Relaxed structures from a DFT study of SiH3OH adsorbed on Si-terminated Mo3Si(110)

They can include metastable forms and reference structures, such as a clean host or a free molecule. Learned potentials proposed many of the starting structures, and made any amorphous part.

A slab (H4Mo48OSi25), relaxed in rev-vdW-DF2 with the first 32 atoms held:
78
Lattice="11.9807 0 0 -3.9936 11.2955 0 0 0 22.5" pbc="T T F"
Si 5.99 0 6
Si 9.984 1.412 6
Si 1.997 2.824 6
Si 5.99 4.236 6
Si -1.997 5.648 6
Si 1.997 7.06 6
Si 5.99 8.472 6
Si -1.997 9.884 6
Mo 0.499 0.706 6.865
Mo 3.494 0.706 6.865
Mo -0.499 3.53 6.865
Mo 8.486 3.53 6.865
Mo 4.493 6.354 6.865
Mo 7.488 6.354 6.865
Mo 0.499 9.178 6.865
Mo 3.494 9.178 6.865
Mo 7.987 0.706 7.729
Mo 5.99 2.118 7.729
Mo 3.994 3.53 7.729
Mo 1.997 4.942 7.729
Mo 0 6.354 7.729
Mo -1.997 7.766 7.729
Mo 7.987 9.178 7.729
Mo 5.99 10.589 7.729
Mo 1.498 2.118 8.594
Mo 10.483 2.118 8.594
Mo 6.489 4.942 8.594
Mo 9.485 4.942 8.594
Mo 2.496 7.766 8.594
Mo 5.491 7.766 8.594
Mo -1.498 10.589 8.594
Mo 1.498 10.589 8.594
Si 0.006 0.006 9.442
Si 3.986 1.406 9.425
Si 8.005 2.832 9.441
Si -0.019 4.227 9.441
Si 4.001 5.653 9.426
Si 7.981 7.054 9.442
Si 0 8.485 9.438
Si 3.993 9.87 9.437
Mo 9.461 0.604 10.322
Mo 6.558 0.795 10.313
Mo 5.433 3.443 10.317
Mo 2.553 3.617 10.318
Mo 1.428 6.265 10.313
Mo -1.474 6.456 10.322
Mo -2.581 9.115 10.315
Mo 6.574 9.239 10.318
Mo 3.972 7.742 11.141
Mo 1.996 9.178 11.149
Mo 0.021 10.614 11.139
Mo 1.999 0.723 11.158
Mo 0.005 2.126 11.169
Mo 9.983 3.529 11.173
Mo 7.982 4.933 11.169
Mo 5.987 6.338 11.161
Mo 4.448 2.054 12.101
Mo 7.542 2.169 12.118
Mo 0.445 4.891 12.118
Mo 3.537 5.006 12.101
Mo -0.438 7.852 12.079
Mo 4.428 10.503 12.076
Mo 8.378 7.678 12.26
Mo 7.582 10.667 12.265
Si 5.96 8.526 12.639
Si -1.976 9.827 12.628
Si 6.04 0.065 12.684
Si 9.943 1.331 12.698
Si 2.038 2.896 12.692
Si 5.946 4.162 12.69
Si -1.958 5.728 12.698
Si 1.944 6.995 12.685
H 8.447 7.561 14.061
H 7.424 10.741 14.065
Si 7.951 9.16 14.437
H 6.775 8.848 15.302
H -1.968 9.566 15.346
O -2.896 9.463 15.614

A slab (H4Mo48OSi25), relaxed in rev-vdW-DF2 with the first 32 atoms held:
78
Lattice="11.9807 0 0 -3.9936 11.2955 0 0 0 22.5" pbc="T T F"
Si 5.99 0 6
Si 9.984 1.412 6
Si 1.997 2.824 6
Si 5.99 4.236 6
Si -1.997 5.648 6
Si 1.997 7.06 6
Si 5.99 8.472 6
Si -1.997 9.884 6
Mo 0.499 0.706 6.865
Mo 3.494 0.706 6.865
Mo -0.499 3.53 6.865
Mo 8.486 3.53 6.865
Mo 4.493 6.354 6.865
Mo 7.488 6.354 6.865
Mo 0.499 9.178 6.865
Mo 3.494 9.178 6.865
Mo 7.987 0.706 7.729
Mo 5.99 2.118 7.729
Mo 3.994 3.53 7.729
Mo 1.997 4.942 7.729
Mo 0 6.354 7.729
Mo -1.997 7.766 7.729
Mo 7.987 9.178 7.729
Mo 5.99 10.589 7.729
Mo 1.498 2.118 8.594
Mo 10.483 2.118 8.594
Mo 6.489 4.942 8.594
Mo 9.485 4.942 8.594
Mo 2.496 7.766 8.594
Mo 5.491 7.766 8.594
Mo -1.498 10.589 8.594
Mo 1.498 10.589 8.594
Si 0.001 0.021 9.44
Si 3.99 1.405 9.443
Si 7.992 2.833 9.442
Si -0.002 4.216 9.442
Si 4.006 5.652 9.437
Si 7.984 7.051 9.426
Si 0.004 8.481 9.426
Si 3.981 9.88 9.437
Mo 9.396 0.65 10.322
Mo 6.519 0.808 10.311
Mo 5.462 3.431 10.319
Mo 2.584 3.587 10.321
Mo 1.437 6.261 10.314
Mo -1.435 6.437 10.318
Mo -2.558 9.095 10.318
Mo 6.551 9.272 10.313
Mo 6.005 6.382 11.141
Mo 3.994 7.767 11.148
Mo 1.983 9.154 11.144
Mo 1.99 0.698 11.167
Mo -0.001 2.118 11.173
Mo 9.99 3.538 11.17
Mo 8.002 4.951 11.161
Mo -0.014 10.582 11.16
Mo 0.469 4.875 12.119
Mo 3.555 5.033 12.073
Mo 8.441 7.704 12.101
Mo -0.453 7.83 12.101
Mo 4.429 10.503 12.076
Mo 7.518 10.658 12.117
Mo 4.448 1.997 12.268
Mo 7.531 2.237 12.255
Si 5.929 4.244 12.64
Si 2.055 11.289 12.635
Si 9.921 1.346 12.698
Si 2.056 2.889 12.695
Si -1.942 5.713 12.692
Si 1.952 6.991 12.685
Si 6.035 8.543 12.683
Si -2.051 9.821 12.692
H 4.27 2.134 14.06
H 7.624 2.2 14.07
Si 5.947 2.148 14.393
H 5.91 3.311 15.337
O 5.927 0.785 15.374
H 6.453 0.828 16.19

A slab (H4Mo48OSi25), relaxed in rev-vdW-DF2 with the first 32 atoms held:
78
Lattice="11.9807 0 0 -3.9936 11.2955 0 0 0 22.5" pbc="T T F"
Si 5.99 0 6
Si 9.984 1.412 6
Si 1.997 2.824 6
Si 5.99 4.236 6
Si -1.997 5.648 6
Si 1.997 7.06 6
Si 5.99 8.472 6
Si -1.997 9.884 6
Mo 0.499 0.706 6.865
Mo 3.494 0.706 6.865
Mo -0.499 3.53 6.865
Mo 8.486 3.53 6.865
Mo 4.493 6.354 6.865
Mo 7.488 6.354 6.865
Mo 0.499 9.178 6.865
Mo 3.494 9.178 6.865
Mo 7.987 0.706 7.729
Mo 5.99 2.118 7.729
Mo 3.994 3.53 7.729
Mo 1.997 4.942 7.729
Mo 0 6.354 7.729
Mo -1.997 7.766 7.729
Mo 7.987 9.178 7.729
Mo 5.99 10.589 7.729
Mo 1.498 2.118 8.594
Mo 10.483 2.118 8.594
Mo 6.489 4.942 8.594
Mo 9.485 4.942 8.594
Mo 2.496 7.766 8.594
Mo 5.491 7.766 8.594
Mo -1.498 10.589 8.594
Mo 1.498 10.589 8.594
Si 0.009 0.009 9.428
Si 3.99 1.409 9.436
Si 7.985 2.839 9.44
Si -0.004 4.223 9.435
Si 7.978 7.054 9.426
Si 0.017 8.481 9.442
Si 3.979 9.875 9.436
Si 4.003 5.648 9.45
Mo 9.419 0.62 10.312
Mo 6.522 0.807 10.321
Mo 5.407 3.457 10.335
Mo 2.574 3.596 10.316
Mo 1.473 6.253 10.317
Mo -1.433 6.446 10.312
Mo -2.551 9.095 10.317
Mo 6.55 9.266 10.317
Mo -0.02 2.1 11.143
Mo 8.002 4.965 11.14
Mo 1.996 0.703 11.164
Mo 9.978 3.532 11.151
Mo 5.995 6.371 11.159
Mo 4.004 7.778 11.162
Mo 1.998 9.174 11.162
Mo 0.001 10.594 11.168
Mo 7.537 2.204 12.094
Mo 0.423 4.868 12.064
Mo 8.444 7.708 12.105
Mo -0.45 7.824 12.111
Mo 4.457 10.534 12.112
Mo 7.537 10.661 12.095
Mo 4.381 1.988 12.205
Mo 3.599 5.027 12.28
Si 1.97 2.917 12.64
Si 6.059 0.047 12.679
Si 9.929 1.352 12.684
Si 6.013 4.207 12.66
Si -1.957 5.717 12.683
Si 1.951 6.987 12.682
Si 6.038 8.539 12.692
Si -2.038 9.819 12.69
H 3.375 5.416 14.018
O 4.31 2.139 14.419
Si 3.876 3.846 14.592
H 5.178 1.905 14.801
H 2.656 3.727 15.45
H 4.994 4.31 15.477

A slab (H4Mo48OSi25), relaxed in rev-vdW-DF2 with the first 32 atoms held:
78
Lattice="11.9807 0 0 -3.9936 11.2955 0 0 0 22.5" pbc="T T F"
Si 5.99 0 6
Si 9.984 1.412 6
Si 1.997 2.824 6
Si 5.99 4.236 6
Si -1.997 5.648 6
Si 1.997 7.06 6
Si 5.99 8.472 6
Si -1.997 9.884 6
Mo 0.499 0.706 6.865
Mo 3.494 0.706 6.865
Mo -0.499 3.53 6.865
Mo 8.486 3.53 6.865
Mo 4.493 6.354 6.865
Mo 7.488 6.354 6.865
Mo 0.499 9.178 6.865
Mo 3.494 9.178 6.865
Mo 7.987 0.706 7.729
Mo 5.99 2.118 7.729
Mo 3.994 3.53 7.729
Mo 1.997 4.942 7.729
Mo 0 6.354 7.729
Mo -1.997 7.766 7.729
Mo 7.987 9.178 7.729
Mo 5.99 10.589 7.729
Mo 1.498 2.118 8.594
Mo 10.483 2.118 8.594
Mo 6.489 4.942 8.594
Mo 9.485 4.942 8.594
Mo 2.496 7.766 8.594
Mo 5.491 7.766 8.594
Mo -1.498 10.589 8.594
Mo 1.498 10.589 8.594
Si -0.001 0.015 9.44
Si 3.989 1.4 9.434
Si 7.996 2.825 9.449
Si -0.008 4.23 9.429
Si 4.01 5.658 9.443
Si 7.973 7.051 9.435
Si 0.01 8.48 9.429
Si 3.989 9.881 9.442
Mo 9.401 0.634 10.332
Mo 6.566 0.772 10.313
Mo 5.465 3.431 10.317
Mo 2.56 3.621 10.312
Mo 1.444 6.273 10.319
Mo -1.437 6.44 10.316
Mo -2.56 9.09 10.311
Mo 6.522 9.277 10.318
Mo 1.993 0.708 11.149
Mo 0.014 2.138 11.144
Mo -0.018 10.573 11.14
Mo 9.986 3.544 11.163
Mo 7.997 4.953 11.162
Mo 5.993 6.352 11.162
Mo 3.997 7.77 11.174
Mo 1.998 9.175 11.17
Mo 4.416 2.044 12.065
Mo 0.455 4.881 12.103
Mo 3.544 5 12.112
Mo 8.448 7.711 12.11
Mo -0.451 7.835 12.094
Mo 7.544 10.669 12.087
Mo 4.4 10.475 12.205
Mo 7.587 2.203 12.276
Si 5.965 0.097 12.636
Si 10.002 1.368 12.658
Si 2.037 2.893 12.685
Si 5.943 4.165 12.681
Si -1.95 5.716 12.692
Si 1.954 6.992 12.693
Si 6.061 8.523 12.679
Si -2.047 9.822 12.682
H 7.364 2.576 14.016
O 4.404 10.636 14.448
Si 7.952 1.044 14.596
H 3.756 10.032 14.858
H 6.742 0.902 15.476
H 9.06 1.562 15.457
